Relaxed structures from a DFT study of these cases:
- a 2-atom Ni cluster on Ag(111)
- a single Ni adatom on Ag(111)
- a 3-atom Ni cluster on Ag(111)
- a 4-atom Ni cluster on Ag(111)
- a 5-atom Ni cluster on Ag(111)
- a 6-atom Ni cluster on Ag(111)

They can include metastable forms and reference structures, such as a clean host or a free molecule. Learned potentials proposed many of the starting structures, and made any amorphous part.

A slab (Ag64Ni, net moment 1 μB), relaxed in r2SCAN+rVV10 with the first 32 atoms held:
65
Lattice="11.5315 0 0 5.7657 9.9866 0 0 0 25.6" pbc="T T F"
Ag 1.441 0.832 2
Ag 4.324 0.832 2
Ag 7.207 0.832 2
Ag 10.09 0.832 2
Ag 2.883 3.329 2
Ag 5.766 3.329 2
Ag 8.649 3.329 2
Ag 11.532 3.329 2
Ag 4.324 5.826 2
Ag 7.207 5.826 2
Ag 10.09 5.826 2
Ag 12.973 5.826 2
Ag 5.766 8.322 2
Ag 8.649 8.322 2
Ag 11.532 8.322 2
Ag 14.414 8.322 2
Ag 2.883 1.664 4.354
Ag 5.766 1.664 4.354
Ag 8.649 1.664 4.354
Ag 11.532 1.664 4.354
Ag 4.324 4.161 4.354
Ag 7.207 4.161 4.354
Ag 10.09 4.161 4.354
Ag 12.973 4.161 4.354
Ag 5.766 6.658 4.354
Ag 8.649 6.658 4.354
Ag 11.532 6.658 4.354
Ag 14.414 6.658 4.354
Ag 7.207 9.154 4.354
Ag 10.09 9.154 4.354
Ag 12.973 9.154 4.354
Ag 15.856 9.154 4.354
Ag 5.764 0 6.68
Ag 8.652 0 6.68
Ag 1.443 2.488 6.675
Ag 4.325 2.493 6.68
Ag 7.208 2.496 6.673
Ag 10.091 2.494 6.679
Ag 2.884 4.992 6.666
Ag 5.77 4.996 6.68
Ag 8.646 4.996 6.68
Ag 11.533 4.992 6.666
Ag 4.33 7.492 6.673
Ag 7.208 7.493 6.667
Ag 10.087 7.492 6.673
Ag 12.974 7.488 6.666
Ag 5.768 9.985 6.666
Ag 8.648 9.985 6.666
Ag 4.319 0.827 9.027
Ag 7.208 0.834 9.012
Ag 10.096 0.827 9.027
Ag 1.442 0.865 9.007
Ag 2.886 3.336 9.006
Ag 5.769 3.327 9.011
Ag 8.647 3.327 9.011
Ag 11.53 3.336 9.006
Ag 4.317 5.815 9.006
Ag 7.208 5.836 9.03
Ag 10.099 5.815 9.006
Ag 12.974 5.823 9.005
Ag 5.723 8.3 9.004
Ag 8.693 8.3 9.005
Ag 11.545 8.318 9.006
Ag 14.402 8.318 9.006
Ni 7.207 9.13 10.877

A slab (Ag64Ni, net moment 1 μB), relaxed in r2SCAN+rVV10 with the first 32 atoms held:
65
Lattice="11.5315 0 0 5.7657 9.9866 0 0 0 25.6" pbc="T T F"
Ag 1.441 0.832 2
Ag 4.324 0.832 2
Ag 7.207 0.832 2
Ag 10.09 0.832 2
Ag 2.883 3.329 2
Ag 5.766 3.329 2
Ag 8.649 3.329 2
Ag 11.532 3.329 2
Ag 4.324 5.826 2
Ag 7.207 5.826 2
Ag 10.09 5.826 2
Ag 12.973 5.826 2
Ag 5.766 8.322 2
Ag 8.649 8.322 2
Ag 11.532 8.322 2
Ag 14.414 8.322 2
Ag 2.883 1.664 4.354
Ag 5.766 1.664 4.354
Ag 8.649 1.664 4.354
Ag 11.532 1.664 4.354
Ag 4.324 4.161 4.354
Ag 7.207 4.161 4.354
Ag 10.09 4.161 4.354
Ag 12.973 4.161 4.354
Ag 5.766 6.658 4.354
Ag 8.649 6.658 4.354
Ag 11.532 6.658 4.354
Ag 14.414 6.658 4.354
Ag 7.207 9.154 4.354
Ag 10.09 9.154 4.354
Ag 12.973 9.154 4.354
Ag 15.856 9.154 4.354
Ag 1.442 2.495 6.679
Ag 4.323 2.5 6.678
Ag 7.202 2.499 6.678
Ag 10.083 2.494 6.678
Ag 2.884 4.989 6.676
Ag 5.763 4.992 6.66
Ag 8.641 4.989 6.676
Ag 11.528 4.987 6.67
Ag 4.323 7.484 6.678
Ag 7.201 7.483 6.678
Ag 10.087 7.487 6.676
Ag 12.97 7.487 6.676
Ag 5.762 9.978 6.679
Ag 8.644 9.985 6.671
Ag 11.528 9.984 6.676
Ag 14.412 9.985 6.67
Ag 1.437 0.828 9.011
Ag 4.317 0.82 9.008
Ag 7.207 0.82 9.009
Ag 10.087 0.828 9.012
Ag 2.883 3.327 9.034
Ag 5.763 3.288 9.011
Ag 8.642 3.326 9.034
Ag 11.528 3.322 9.011
Ag 4.28 5.84 9.008
Ag 7.243 5.839 9.009
Ag 10.098 5.822 9.007
Ag 12.958 5.822 9.007
Ag 5.762 8.309 9.036
Ag 8.651 8.326 9.008
Ag 11.528 8.319 9.014
Ag 14.405 8.327 9.008
Ni 5.759 5.005 10.887

A slab (Ag64Ni, net moment 0.6 μB), relaxed in RPBE with the first 32 atoms held:
65
Lattice="11.9102 0 0 5.9551 10.3145 0 0 0 26.4407" pbc="T T F"
Ag 1.488 0.859 2.066
Ag 4.466 0.859 2.066
Ag 7.444 0.859 2.066
Ag 10.421 0.859 2.066
Ag 2.978 3.438 2.066
Ag 5.955 3.438 2.066
Ag 8.933 3.438 2.066
Ag 11.911 3.438 2.066
Ag 4.466 6.017 2.066
Ag 7.444 6.017 2.066
Ag 10.421 6.017 2.066
Ag 13.399 6.017 2.066
Ag 5.955 8.595 2.066
Ag 8.933 8.595 2.066
Ag 11.911 8.595 2.066
Ag 14.887 8.595 2.066
Ag 2.978 1.719 4.497
Ag 5.955 1.719 4.497
Ag 8.933 1.719 4.497
Ag 11.911 1.719 4.497
Ag 4.466 4.298 4.497
Ag 7.444 4.298 4.497
Ag 10.421 4.298 4.497
Ag 13.399 4.298 4.497
Ag 5.955 6.877 4.497
Ag 8.933 6.877 4.497
Ag 11.911 6.877 4.497
Ag 14.887 6.877 4.497
Ag 7.444 9.455 4.497
Ag 10.421 9.455 4.497
Ag 13.399 9.455 4.497
Ag 16.377 9.455 4.497
Ag 5.951 0.001 6.895
Ag 8.937 0.001 6.895
Ag 1.489 2.567 6.894
Ag 4.466 2.574 6.895
Ag 7.444 2.579 6.886
Ag 10.422 2.574 6.895
Ag 2.978 5.156 6.878
Ag 5.959 5.161 6.896
Ag 8.929 5.161 6.896
Ag 11.91 5.156 6.878
Ag 4.475 7.741 6.892
Ag 7.444 7.739 6.884
Ag 10.413 7.741 6.892
Ag 13.399 7.735 6.878
Ag 5.958 10.313 6.884
Ag 8.93 10.313 6.884
Ag 1.489 0.899 9.314
Ag 4.457 0.853 9.323
Ag 7.444 0.862 9.304
Ag 10.431 0.853 9.323
Ag 2.981 3.448 9.295
Ag 5.958 3.437 9.304
Ag 8.93 3.437 9.303
Ag 11.907 3.448 9.295
Ag 4.457 6.006 9.295
Ag 7.444 6.031 9.325
Ag 10.431 6.006 9.295
Ag 13.399 6.015 9.295
Ag 5.914 8.573 9.31
Ag 8.975 8.573 9.31
Ag 11.924 8.592 9.295
Ag 14.875 8.592 9.295
Ni 7.444 9.445 11.172

A slab (Ag64Ni2, net moment 1.8 μB), relaxed in r2SCAN+rVV10 with the first 32 atoms held:
66
Lattice="11.5315 0 0 5.7657 9.9866 0 0 0 25.6" pbc="T T F"
Ag 1.441 0.832 2
Ag 4.324 0.832 2
Ag 7.207 0.832 2
Ag 10.09 0.832 2
Ag 2.883 3.329 2
Ag 5.766 3.329 2
Ag 8.649 3.329 2
Ag 11.532 3.329 2
Ag 4.324 5.826 2
Ag 7.207 5.826 2
Ag 10.09 5.826 2
Ag 12.973 5.826 2
Ag 5.766 8.322 2
Ag 8.649 8.322 2
Ag 11.532 8.322 2
Ag 14.414 8.322 2
Ag 2.883 1.664 4.354
Ag 5.766 1.664 4.354
Ag 8.649 1.664 4.354
Ag 11.532 1.664 4.354
Ag 4.324 4.161 4.354
Ag 7.207 4.161 4.354
Ag 10.09 4.161 4.354
Ag 12.973 4.161 4.354
Ag 5.766 6.658 4.354
Ag 8.649 6.658 4.354
Ag 11.532 6.658 4.354
Ag 14.414 6.658 4.354
Ag 7.207 9.154 4.354
Ag 10.09 9.154 4.354
Ag 12.973 9.154 4.354
Ag 15.856 9.154 4.354
Ag 8.626 4.979 6.647
Ag 10.087 7.51 6.647
Ag 2.88 0.005 6.671
Ag 11.526 0 6.679
Ag 4.329 2.49 6.664
Ag 7.217 2.493 6.687
Ag 10.086 2.501 6.687
Ag 12.966 2.498 6.677
Ag 5.756 4.987 6.671
Ag 11.528 4.99 6.656
Ag 14.404 4.992 6.679
Ag 7.205 7.487 6.686
Ag 12.963 7.483 6.689
Ag 15.848 7.487 6.679
Ag 11.536 9.974 6.686
Ag 14.415 9.981 6.685
Ag 9.985 5.881 8.87
Ag 1.446 0.823 9.011
Ag 4.334 0.825 9.009
Ag 7.21 0.827 9.015
Ag 10.088 0.834 9.027
Ag 2.91 3.307 9.004
Ag 5.774 3.316 9.009
Ag 11.574 3.302 9.023
Ag 4.327 5.818 9.011
Ag 7.171 5.818 9.019
Ag 13.007 5.791 9.029
Ag 5.753 8.323 9.014
Ag 8.632 8.348 9.02
Ag 14.406 8.313 9.027
Ag 8.659 3.331 9.08
Ag 11.53 8.31 9.076
Ni 10.283 4.436 10.911
Ni 11.381 6.372 10.912

A slab (Ag64Ni2, net moment 1.8 μB), relaxed in r2SCAN+rVV10 with the first 32 atoms held:
66
Lattice="11.5315 0 0 5.7657 9.9866 0 0 0 25.6" pbc="T T F"
Ag 1.441 0.832 2
Ag 4.324 0.832 2
Ag 7.207 0.832 2
Ag 10.09 0.832 2
Ag 2.883 3.329 2
Ag 5.766 3.329 2
Ag 8.649 3.329 2
Ag 11.532 3.329 2
Ag 4.324 5.826 2
Ag 7.207 5.826 2
Ag 10.09 5.826 2
Ag 12.973 5.826 2
Ag 5.766 8.322 2
Ag 8.649 8.322 2
Ag 11.532 8.322 2
Ag 14.414 8.322 2
Ag 2.883 1.664 4.354
Ag 5.766 1.664 4.354
Ag 8.649 1.664 4.354
Ag 11.532 1.664 4.354
Ag 4.324 4.161 4.354
Ag 7.207 4.161 4.354
Ag 10.09 4.161 4.354
Ag 12.973 4.161 4.354
Ag 5.766 6.658 4.354
Ag 8.649 6.658 4.354
Ag 11.532 6.658 4.354
Ag 14.414 6.658 4.354
Ag 7.207 9.154 4.354
Ag 10.09 9.154 4.354
Ag 12.973 9.154 4.354
Ag 15.856 9.154 4.354
Ag 0.008 0.005 6.678
Ag 2.888 0.016 6.662
Ag 8.659 0.001 6.684
Ag 4.343 2.488 6.677
Ag 7.221 2.498 6.669
Ag 10.104 2.504 6.685
Ag 12.977 2.516 6.68
Ag 2.904 4.989 6.652
Ag 5.787 4.992 6.674
Ag 8.67 5.01 6.696
Ag 11.527 5.009 6.681
Ag 7.203 7.49 6.66
Ag 10.101 7.494 6.684
Ag 12.968 7.5 6.679
Ag 15.851 7.49 6.678
Ag 11.537 9.972 6.699
Ag 4.327 0.822 9.04
Ag 7.221 0.847 9.013
Ag 10.093 0.847 9.017
Ag 1.429 0.864 9.007
Ag 2.915 3.314 9.007
Ag 5.783 3.327 9.011
Ag 8.652 3.328 9.013
Ag 11.544 3.357 9.04
Ag 4.363 5.82 9.006
Ag 7.216 5.842 9.032
Ag 13.064 5.79 8.95
Ag 5.743 8.337 9.008
Ag 14.418 8.321 9.03
Ag 8.572 8.373 8.951
Ag 10.072 5.811 9.077
Ag 11.564 8.351 9.081
Ni 11.739 6.5 10.955
Ni 9.89 7.654 10.961

A slab (Ag64Ni2, net moment 1.3 μB), relaxed in RPBE with the first 32 atoms held:
66
Lattice="11.9102 0 0 5.9551 10.3145 0 0 0 26.4407" pbc="T T F"
Ag 1.488 0.859 2.066
Ag 4.466 0.859 2.066
Ag 7.444 0.859 2.066
Ag 10.421 0.859 2.066
Ag 2.978 3.438 2.066
Ag 5.955 3.438 2.066
Ag 8.933 3.438 2.066
Ag 11.911 3.438 2.066
Ag 4.466 6.017 2.066
Ag 7.444 6.017 2.066
Ag 10.421 6.017 2.066
Ag 13.399 6.017 2.066
Ag 5.955 8.595 2.066
Ag 8.933 8.595 2.066
Ag 11.911 8.595 2.066
Ag 14.887 8.595 2.066
Ag 2.978 1.719 4.497
Ag 5.955 1.719 4.497
Ag 8.933 1.719 4.497
Ag 11.911 1.719 4.497
Ag 4.466 4.298 4.497
Ag 7.444 4.298 4.497
Ag 10.421 4.298 4.497
Ag 13.399 4.298 4.497
Ag 5.955 6.877 4.497
Ag 8.933 6.877 4.497
Ag 11.911 6.877 4.497
Ag 14.887 6.877 4.497
Ag 7.444 9.455 4.497
Ag 10.421 9.455 4.497
Ag 13.399 9.455 4.497
Ag 16.377 9.455 4.497
Ag 2.975 0.012 6.87
Ag 11.909 0.002 6.883
Ag 4.479 2.563 6.885
Ag 7.45 2.576 6.875
Ag 10.428 2.583 6.894
Ag 13.395 2.595 6.888
Ag 2.991 5.149 6.858
Ag 5.972 5.153 6.882
Ag 8.951 5.175 6.912
Ag 11.896 5.171 6.89
Ag 7.434 7.733 6.868
Ag 10.427 7.735 6.889
Ag 13.384 7.744 6.889
Ag 16.364 7.731 6.886
Ag 11.906 10.291 6.914
Ag 14.89 10.311 6.892
Ag 13.487 5.972 9.226
Ag 8.848 8.642 9.224
Ag 4.46 0.836 9.329
Ag 1.466 0.887 9.285
Ag 7.451 0.869 9.292
Ag 10.416 0.869 9.298
Ag 3.006 3.416 9.284
Ag 5.965 3.43 9.291
Ag 8.927 3.432 9.292
Ag 11.915 3.468 9.327
Ag 4.5 6.005 9.283
Ag 7.45 6.032 9.322
Ag 5.923 8.606 9.284
Ag 14.879 8.584 9.319
Ag 10.399 5.998 9.381
Ag 11.936 8.614 9.383
Ni 12.121 6.721 11.264
Ni 10.207 7.892 11.268

A slab (Ag64Ni3, net moment 3 μB), relaxed in r2SCAN+rVV10 with the first 32 atoms held:
67
Lattice="11.5315 0 0 5.7657 9.9866 0 0 0 25.6" pbc="T T F"
Ag 1.441 0.832 2
Ag 4.324 0.832 2
Ag 7.207 0.832 2
Ag 10.09 0.832 2
Ag 2.883 3.329 2
Ag 5.766 3.329 2
Ag 8.649 3.329 2
Ag 11.532 3.329 2
Ag 4.324 5.826 2
Ag 7.207 5.826 2
Ag 10.09 5.826 2
Ag 12.973 5.826 2
Ag 5.766 8.322 2
Ag 8.649 8.322 2
Ag 11.532 8.322 2
Ag 14.414 8.322 2
Ag 2.883 1.664 4.354
Ag 5.766 1.664 4.354
Ag 8.649 1.664 4.354
Ag 11.532 1.664 4.354
Ag 4.324 4.161 4.354
Ag 7.207 4.161 4.354
Ag 10.09 4.161 4.354
Ag 12.973 4.161 4.354
Ag 5.766 6.658 4.354
Ag 8.649 6.658 4.354
Ag 11.532 6.658 4.354
Ag 14.414 6.658 4.354
Ag 7.207 9.154 4.354
Ag 10.09 9.154 4.354
Ag 12.973 9.154 4.354
Ag 15.856 9.154 4.354
Ag 2.884 0.009 6.668
Ag 5.758 0.009 6.668
Ag 1.44 2.496 6.676
Ag 4.321 2.487 6.689
Ag 7.201 2.496 6.676
Ag 10.086 2.499 6.684
Ag 5.769 4.995 6.689
Ag 8.633 4.99 6.668
Ag 11.54 4.99 6.668
Ag 14.405 4.995 6.689
Ag 4.321 7.484 6.676
Ag 7.197 7.478 6.668
Ag 10.086 7.488 6.664
Ag 12.977 7.478 6.668
Ag 5.766 9.982 6.684
Ag 14.406 9.982 6.684
Ag 10.085 5.718 8.943
Ag 8.553 8.372 8.943
Ag 11.617 8.371 8.943
Ag 10.085 0.829 9.014
Ag 1.43 0.852 9.025
Ag 7.209 0.852 9.024
Ag 2.884 3.33 9.014
Ag 5.755 3.329 9.013
Ag 8.628 3.31 9.024
Ag 11.543 3.309 9.025
Ag 4.32 5.816 9.014
Ag 5.739 8.313 9.024
Ag 14.432 8.314 9.024
Ag 4.319 0.817 9.097
Ag 7.213 5.829 9.096
Ag 12.958 5.828 9.098
Ni 8.937 6.824 10.955
Ni 11.235 6.824 10.955
Ni 10.086 8.814 10.955

A slab (Ag64Ni3, net moment 2.8 μB), relaxed in r2SCAN+rVV10 with the first 32 atoms held:
67
Lattice="11.5315 0 0 5.7657 9.9866 0 0 0 25.6" pbc="T T F"
Ag 1.441 0.832 2
Ag 4.324 0.832 2
Ag 7.207 0.832 2
Ag 10.09 0.832 2
Ag 2.883 3.329 2
Ag 5.766 3.329 2
Ag 8.649 3.329 2
Ag 11.532 3.329 2
Ag 4.324 5.826 2
Ag 7.207 5.826 2
Ag 10.09 5.826 2
Ag 12.973 5.826 2
Ag 5.766 8.322 2
Ag 8.649 8.322 2
Ag 11.532 8.322 2
Ag 14.414 8.322 2
Ag 2.883 1.664 4.354
Ag 5.766 1.664 4.354
Ag 8.649 1.664 4.354
Ag 11.532 1.664 4.354
Ag 4.324 4.161 4.354
Ag 7.207 4.161 4.354
Ag 10.09 4.161 4.354
Ag 12.973 4.161 4.354
Ag 5.766 6.658 4.354
Ag 8.649 6.658 4.354
Ag 11.532 6.658 4.354
Ag 14.414 6.658 4.354
Ag 7.207 9.154 4.354
Ag 10.09 9.154 4.354
Ag 12.973 9.154 4.354
Ag 15.856 9.154 4.354
Ag 1.483 2.479 6.627
Ag 10.054 2.467 6.627
Ag 11.523 5.038 6.626
Ag 0.022 0.011 6.706
Ag 2.865 0.024 6.711
Ag 4.356 2.502 6.665
Ag 7.236 2.497 6.711
Ag 5.758 4.994 6.686
Ag 8.646 4.966 6.706
Ag 14.391 5.006 6.706
Ag 4.327 7.494 6.686
Ag 7.208 7.482 6.687
Ag 10.066 7.515 6.665
Ag 12.958 7.463 6.712
Ag 11.53 9.986 6.677
Ag 14.402 9.954 6.664
Ag 11.53 3.329 8.722
Ag 10.027 0.739 8.988
Ag 4.33 0.836 9.022
Ag 7.206 0.823 9.022
Ag 2.991 3.321 8.989
Ag 5.838 3.329 9.02
Ag 4.323 5.821 9.026
Ag 7.208 5.826 9.027
Ag 10.04 5.923 8.989
Ag 5.761 8.322 9.026
Ag 11.522 8.325 9.023
Ag 14.377 8.256 9.02
Ag 8.609 8.385 9.021
Ag 1.393 0.917 9.233
Ag 8.745 3.325 9.232
Ag 12.921 5.742 9.232
Ni 10.901 2.17 10.909
Ni 12.845 3.362 10.91
Ni 10.841 4.45 10.91

A slab (Ag64Ni3, net moment 2.8 μB), relaxed in r2SCAN+rVV10 with the first 32 atoms held:
67
Lattice="11.5315 0 0 5.7657 9.9866 0 0 0 25.6" pbc="T T F"
Ag 1.441 0.832 2
Ag 4.324 0.832 2
Ag 7.207 0.832 2
Ag 10.09 0.832 2
Ag 2.883 3.329 2
Ag 5.766 3.329 2
Ag 8.649 3.329 2
Ag 11.532 3.329 2
Ag 4.324 5.826 2
Ag 7.207 5.826 2
Ag 10.09 5.826 2
Ag 12.973 5.826 2
Ag 5.766 8.322 2
Ag 8.649 8.322 2
Ag 11.532 8.322 2
Ag 14.414 8.322 2
Ag 2.883 1.664 4.354
Ag 5.766 1.664 4.354
Ag 8.649 1.664 4.354
Ag 11.532 1.664 4.354
Ag 4.324 4.161 4.354
Ag 7.207 4.161 4.354
Ag 10.09 4.161 4.354
Ag 12.973 4.161 4.354
Ag 5.766 6.658 4.354
Ag 8.649 6.658 4.354
Ag 11.532 6.658 4.354
Ag 14.414 6.658 4.354
Ag 7.207 9.154 4.354
Ag 10.09 9.154 4.354
Ag 12.973 9.154 4.354
Ag 15.856 9.154 4.354
Ag 5.809 4.976 6.626
Ag 14.38 4.964 6.628
Ag 15.848 7.535 6.627
Ag 2.887 0.005 6.688
Ag 8.626 0.024 6.667
Ag 1.43 2.465 6.665
Ag 4.349 2.509 6.707
Ag 7.191 2.521 6.711
Ag 10.089 2.496 6.676
Ag 8.682 5 6.665
Ag 11.562 4.995 6.711
Ag 7.184 7.504 6.706
Ag 10.084 7.491 6.687
Ag 12.972 7.464 6.707
Ag 5.752 9.96 6.711
Ag 11.533 9.98 6.688
Ag 4.327 5.828 8.723
Ag 1.404 0.766 9.022
Ag 4.321 0.834 9.029
Ag 10.081 0.836 9.022
Ag 7.168 0.896 9.022
Ag 2.82 3.235 8.988
Ag 8.654 3.333 9.022
Ag 11.53 3.32 9.021
Ag 7.318 5.819 8.987
Ag 10.165 5.826 9.021
Ag 8.649 8.319 9.028
Ag 11.535 8.324 9.028
Ag 14.365 8.418 8.993
Ag 5.716 3.416 9.241
Ag 13.072 5.822 9.229
Ag 5.716 8.24 9.236
Ni 3.727 4.647 10.911
Ni 5.645 5.883 10.91
Ni 15.146 6.925 10.914

A slab (Ag64Ni3, net moment 2.2 μB), relaxed in RPBE with the first 32 atoms held:
67
Lattice="11.9102 0 0 5.9551 10.3145 0 0 0 26.4407" pbc="T T F"
Ag 1.488 0.859 2.066
Ag 4.466 0.859 2.066
Ag 7.444 0.859 2.066
Ag 10.421 0.859 2.066
Ag 2.978 3.438 2.066
Ag 5.955 3.438 2.066
Ag 8.933 3.438 2.066
Ag 11.911 3.438 2.066
Ag 4.466 6.017 2.066
Ag 7.444 6.017 2.066
Ag 10.421 6.017 2.066
Ag 13.399 6.017 2.066
Ag 5.955 8.595 2.066
Ag 8.933 8.595 2.066
Ag 11.911 8.595 2.066
Ag 14.887 8.595 2.066
Ag 2.978 1.719 4.497
Ag 5.955 1.719 4.497
Ag 8.933 1.719 4.497
Ag 11.911 1.719 4.497
Ag 4.466 4.298 4.497
Ag 7.444 4.298 4.497
Ag 10.421 4.298 4.497
Ag 13.399 4.298 4.497
Ag 5.955 6.877 4.497
Ag 8.933 6.877 4.497
Ag 11.911 6.877 4.497
Ag 14.887 6.877 4.497
Ag 7.444 9.455 4.497
Ag 10.421 9.455 4.497
Ag 13.399 9.455 4.497
Ag 16.377 9.455 4.497
Ag 2.983 0.004 6.883
Ag 5.949 0.004 6.883
Ag 1.492 2.58 6.883
Ag 4.466 2.567 6.902
Ag 7.44 2.58 6.883
Ag 10.421 2.583 6.892
Ag 5.964 5.162 6.902
Ag 8.925 5.16 6.883
Ag 11.917 5.16 6.883
Ag 14.878 5.162 6.902
Ag 4.466 7.731 6.883
Ag 7.442 7.728 6.883
Ag 10.421 7.736 6.875
Ag 13.4 7.728 6.884
Ag 5.959 10.311 6.892
Ag 14.883 10.311 6.892
Ag 10.421 5.908 9.247
Ag 8.838 8.649 9.247
Ag 12.003 8.649 9.247
Ag 1.48 0.883 9.302
Ag 7.451 0.883 9.302
Ag 10.421 0.859 9.295
Ag 2.983 3.441 9.297
Ag 5.948 3.441 9.297
Ag 8.915 3.419 9.302
Ag 11.927 3.419 9.302
Ag 4.466 6.009 9.297
Ag 5.93 8.589 9.302
Ag 14.911 8.589 9.302
Ag 4.465 0.841 9.394
Ag 7.459 6.025 9.394
Ag 13.383 6.025 9.394
Ni 9.245 7.056 11.302
Ni 11.597 7.057 11.302
Ni 10.421 9.092 11.303

A slab (Ag64Ni4, net moment 3.7 μB), relaxed in r2SCAN+rVV10 with the first 32 atoms held:
68
Lattice="11.5315 0 0 5.7657 9.9866 0 0 0 25.6" pbc="T T F"
Ag 1.441 0.832 2
Ag 4.324 0.832 2
Ag 7.207 0.832 2
Ag 10.09 0.832 2
Ag 2.883 3.329 2
Ag 5.766 3.329 2
Ag 8.649 3.329 2
Ag 11.532 3.329 2
Ag 4.324 5.826 2
Ag 7.207 5.826 2
Ag 10.09 5.826 2
Ag 12.973 5.826 2
Ag 5.766 8.322 2
Ag 8.649 8.322 2
Ag 11.532 8.322 2
Ag 14.414 8.322 2
Ag 2.883 1.664 4.354
Ag 5.766 1.664 4.354
Ag 8.649 1.664 4.354
Ag 11.532 1.664 4.354
Ag 4.324 4.161 4.354
Ag 7.207 4.161 4.354
Ag 10.09 4.161 4.354
Ag 12.973 4.161 4.354
Ag 5.766 6.658 4.354
Ag 8.649 6.658 4.354
Ag 11.532 6.658 4.354
Ag 14.414 6.658 4.354
Ag 7.207 9.154 4.354
Ag 10.09 9.154 4.354
Ag 12.973 9.154 4.354
Ag 15.856 9.154 4.354
Ag 12.974 2.529 6.638
Ag 8.682 9.966 6.629
Ag 17.269 9.967 6.638
Ag 8.659 0.009 6.696
Ag 4.314 2.505 6.679
Ag 7.202 2.497 6.689
Ag 10.1 2.489 6.701
Ag 5.756 4.997 6.675
Ag 8.645 4.995 6.689
Ag 11.527 4.978 6.695
Ag 14.406 4.995 6.689
Ag 7.194 7.492 6.678
Ag 10.1 7.482 6.681
Ag 12.952 7.501 6.695
Ag 15.848 7.493 6.689
Ag 11.543 9.98 6.681
Ag 1.449 0.825 8.768
Ag 7.228 0.832 9.026
Ag 4.402 0.899 8.983
Ag 8.654 3.322 9.027
Ag 5.768 3.354 9.022
Ag 4.303 5.834 9.013
Ag 7.183 5.805 9.021
Ag 10.097 5.804 9.026
Ag 12.955 5.843 9.018
Ag 8.625 8.217 8.984
Ag 14.389 8.325 9.017
Ag 10.094 0.829 9.106
Ag 2.874 3.348 9.09
Ag 11.532 3.325 9.104
Ag 5.742 8.315 9.087
Ag 11.474 8.352 9.134
Ni 2.735 1.437 10.946
Ni 7.323 9.395 10.946
Ni 11.909 1.451 10.969
Ni 9.642 9.408 11.005

A slab (Ag64Ni4, net moment 3.8 μB), relaxed in r2SCAN+rVV10 with the first 32 atoms held:
68
Lattice="11.5315 0 0 5.7657 9.9866 0 0 0 25.6" pbc="T T F"
Ag 1.441 0.832 2
Ag 4.324 0.832 2
Ag 7.207 0.832 2
Ag 10.09 0.832 2
Ag 2.883 3.329 2
Ag 5.766 3.329 2
Ag 8.649 3.329 2
Ag 11.532 3.329 2
Ag 4.324 5.826 2
Ag 7.207 5.826 2
Ag 10.09 5.826 2
Ag 12.973 5.826 2
Ag 5.766 8.322 2
Ag 8.649 8.322 2
Ag 11.532 8.322 2
Ag 14.414 8.322 2
Ag 2.883 1.664 4.354
Ag 5.766 1.664 4.354
Ag 8.649 1.664 4.354
Ag 11.532 1.664 4.354
Ag 4.324 4.161 4.354
Ag 7.207 4.161 4.354
Ag 10.09 4.161 4.354
Ag 12.973 4.161 4.354
Ag 5.766 6.658 4.354
Ag 8.649 6.658 4.354
Ag 11.532 6.658 4.354
Ag 14.414 6.658 4.354
Ag 7.207 9.154 4.354
Ag 10.09 9.154 4.354
Ag 12.973 9.154 4.354
Ag 15.856 9.154 4.354
Ag 5.734 4.978 6.636
Ag 8.68 4.978 6.636
Ag 7.207 7.519 6.634
Ag 5.781 0.015 6.704
Ag 8.633 0.015 6.704
Ag 1.441 2.489 6.677
Ag 4.309 2.482 6.664
Ag 7.207 2.506 6.691
Ag 10.106 2.482 6.664
Ag 11.531 5.001 6.693
Ag 14.415 5.001 6.693
Ag 4.331 7.489 6.712
Ag 10.084 7.489 6.712
Ag 12.973 7.496 6.687
Ag 5.76 9.97 6.693
Ag 8.654 9.97 6.693
Ag 7.207 5.817 8.774
Ag 1.442 0.824 9.028
Ag 4.31 0.812 9.03
Ag 10.104 0.812 9.03
Ag 2.853 3.333 9.024
Ag 5.658 3.298 8.984
Ag 8.756 3.297 8.985
Ag 11.561 3.333 9.024
Ag 12.973 5.848 9.019
Ag 11.538 8.343 9.022
Ag 14.408 8.343 9.022
Ag 7.207 0.901 9.142
Ag 4.309 5.834 9.104
Ag 10.105 5.834 9.104
Ag 5.774 8.319 9.111
Ag 8.641 8.319 9.111
Ni 7.207 3.007 11.008
Ni 6.037 5.003 10.96
Ni 8.378 5.003 10.96
Ni 7.209 7.047 10.982
